Relaxed surfaces of AlFe6Ga2 (P-3m1)

Miller indices refer to the conventional cell with roughly a = 4.1 Å, c = 7.6 Å. A slab's termination, or an adsorbate's site, needn't be the most stable one. Unless it was free, the lattice is the bulk crystal's, which may come from another functional.

A (0001) slab (4 Al, 24 Fe and 8 Ga atoms, net moment 59.9 μB), relaxed in r2SCAN with the first 14 atoms held:
36
Lattice="4.1504 0 0 0 7.1887 0 0 0 29.1188" pbc="T T F"
Fe 2.075 1.198 12.058
Fe 0 4.792 12.058
Fe 0 0 12.681
Fe 2.075 3.594 12.681
Ga 0 2.396 13.448
Ga 2.075 5.991 13.448
Fe 2.075 1.198 14.559
Fe 0 4.792 14.559
Al 0 0 15.251
Al 2.075 3.594 15.251
Fe 0 2.396 15.943
Fe 2.075 5.991 15.943
Ga 2.075 1.198 17.055
Ga 0 4.792 17.055
Fe 2.075 1.163 7.279
Al 0 6.839 7.491
Al 2.075 3.738 7.711
Fe 0 2.129 8.495
Fe 2.075 6.143 8.582
Ga 0 4.713 9.383
Ga 2.075 1.207 9.694
Fe 2.075 3.622 10.33
Fe 0 7.124 10.301
Fe 0 2.402 10.951
Fe 2.075 5.971 10.981
Fe 0 0.007 17.832
Fe 2.075 3.589 17.872
Fe 0 2.374 18.436
Fe 2.075 6.008 18.448
Fe 0 4.798 19.433
Fe 2.075 1.188 19.621
Fe 0 7.117 20.205
Fe 2.075 3.634 20.261
Ga 0 2.324 20.932
Ga 2.075 6.077 21.055
Fe 0 4.744 21.669

A (0001) slab (2 Al, 12 Fe and 4 Ga atoms, net moment 29.7 μB), relaxed in r2SCAN with the first 6 atoms held:
18
Lattice="4.1504 0 0 -2.0752 3.5943 0 0 0 28.0073" pbc="T T F"
Fe 2.075 1.198 12.058
Fe 0 0 12.681
Ga 0 2.396 13.448
Fe 2.075 1.198 14.559
Al 0 0 15.251
Fe 0 2.396 15.943
Fe 2.075 1.198 7.305
Al 0 0 7.475
Fe 0 2.396 8.378
Ga 2.075 1.198 9.647
Fe 0 0 10.305
Fe 0 2.396 10.944
Ga 2.075 1.198 17.074
Fe 0 0 17.825
Fe 0 2.396 18.403
Fe 2.075 1.198 19.614
Fe 0 0 20.213
Ga 0 2.396 20.85

A (11-20) slab (5 Al, 30 Fe and 10 Ga atoms, net moment 76.8 μB), relaxed in r2SCAN:
45
Lattice="7.1887 0 0 0 7.4894 0 0 0 22.4408" pbc="T T F"
Al 0 0 6.715
Ga 4.654 1.788 6.951
Ga 2.535 5.701 6.951
Fe 7.102 2.551 7.08
Fe 0.087 4.939 7.08
Fe 2.345 0.712 7.191
Fe 2.36 3.196 7.207
Fe 4.828 4.293 7.207
Fe 4.843 6.777 7.191
Fe 6.027 0.686 9.047
Fe 1.162 6.804 9.047
Al 3.594 0 9.235
Ga 1.18 1.819 9.175
Fe 3.599 2.564 9.17
Fe 5.996 3.192 9.158
Fe 1.192 4.297 9.158
Fe 3.59 4.925 9.17
Ga 6.009 5.67 9.175
Al 0 0 11.22
Fe 2.351 0.802 11.22
Ga 4.819 1.732 11.22
Fe 7.182 2.567 11.22
Fe 2.383 3.24 11.22
Fe 4.806 4.249 11.22
Fe 0.007 4.922 11.22
Ga 2.37 5.757 11.22
Fe 4.838 6.688 11.22
Al 3.594 0 13.206
Ga 1.18 1.819 13.265
Fe 3.599 2.564 13.271
Fe 5.996 3.192 13.283
Fe 1.192 4.297 13.283
Fe 3.59 4.925 13.271
Ga 6.009 5.67 13.265
Fe 6.027 0.686 13.394
Fe 1.162 6.804 13.394
Fe 2.345 0.712 15.249
Fe 2.36 3.196 15.234
Fe 4.828 4.293 15.234
Fe 4.843 6.777 15.249
Fe 7.102 2.551 15.36
Fe 0.087 4.939 15.36
Ga 4.654 1.788 15.49
Ga 2.535 5.701 15.49
Al 0 0 15.726

A (01-13) slab (6 Al, 36 Fe and 12 Ga atoms, net moment 91.5 μB), relaxed in r2SCAN:
54
Lattice="4.1504 0 0 -2.0752 13.1287 0 0 0 24.6224" pbc="T T F"
Al 0 10.133 6.78
Ga 2.075 0.053 6.965
Fe 0 4.517 7.142
Ga 0 7.29 7.157
Fe 2.075 2.912 7.344
Fe 2.075 5.892 7.293
Fe 2.075 8.849 7.255
Fe 2.075 11.501 7.29
Fe 0 1.411 7.376
Fe 0 11.556 9.004
Ga 0 3.085 9.181
Fe 2.075 4.491 9.177
Fe 2.075 7.403 9.186
Fe 2.075 1.414 9.251
Fe 0 5.818 9.346
Fe 0 8.729 9.284
Al 2.075 12.998 9.278
Ga 2.075 10.107 9.429
Fe 0 1.548 11.114
Ga 2.075 5.984 11.211
Fe 0 10.31 11.202
Al 2.075 2.941 11.25
Fe 0 7.412 11.263
Ga 0 13.051 11.307
Fe 0 4.367 11.427
Fe 2.075 11.646 11.355
Fe 2.075 8.714 11.455
Fe 0 0.143 13.168
Fe 2.075 4.489 13.195
Ga 0 8.934 13.316
Fe 2.075 10.339 13.268
Fe 2.075 1.445 13.36
Ga 0 2.872 13.412
Al 0 5.915 13.372
Fe 0 11.675 13.42
Fe 2.075 7.309 13.509
Ga 2.075 11.878 15.193
Fe 2.075 0.127 15.338
Fe 2.075 3.038 15.276
Al 2.075 8.988 15.344
Fe 0 1.454 15.436
Fe 0 4.365 15.446
Ga 2.075 5.771 15.442
Fe 0 7.442 15.371
Fe 0 10.429 15.618
Fe 2.075 7.445 17.247
Fe 0 2.965 17.33
Fe 0 5.944 17.279
Fe 2.075 10.484 17.332
Fe 0 0.007 17.367
Ga 2.075 1.567 17.465
Fe 2.075 4.34 17.481
Ga 0 8.803 17.658
Al 0 11.852 17.843

A (01-12) slab (4 Al, 24 Fe and 8 Ga atoms, net moment 61.8 μB), relaxed in r2SCAN:
36
Lattice="4.1504 0 0 0 10.3811 0 0 0 24.4122" pbc="T T F"
Fe 0 5.012 7.281
Fe 2.075 6.334 7.624
Ga 0 7.648 7.653
Al 0 0.039 7.977
Fe 2.075 9.051 8.21
Ga 0 2.821 8.538
Fe 2.075 1.277 8.734
Fe 2.075 4.217 8.888
Fe 0 5.647 9.522
Fe 2.075 7.229 9.789
Fe 0 8.58 10.05
Fe 0 1.167 10.44
Ga 2.075 9.918 10.549
Al 2.075 2.514 10.947
Fe 0 3.805 11.179
Ga 2.075 5.35 11.366
Fe 0 6.825 11.666
Fe 2.075 8.088 12.191
Fe 0 9.76 12.221
Fe 2.075 0.642 12.746
Ga 0 2.117 13.047
Fe 2.075 3.662 13.234
Al 0 4.953 13.465
Ga 0 7.93 13.864
Fe 2.075 6.3 13.972
Fe 2.075 9.268 14.362
Fe 0 0.238 14.624
Fe 2.075 1.82 14.89
Fe 0 3.25 15.524
Fe 0 6.19 15.678
Ga 2.075 4.646 15.874
Fe 0 8.797 16.202
Al 2.075 7.428 16.435
Fe 0 1.133 16.788
Ga 2.075 10.2 16.759
Fe 2.075 2.455 17.131
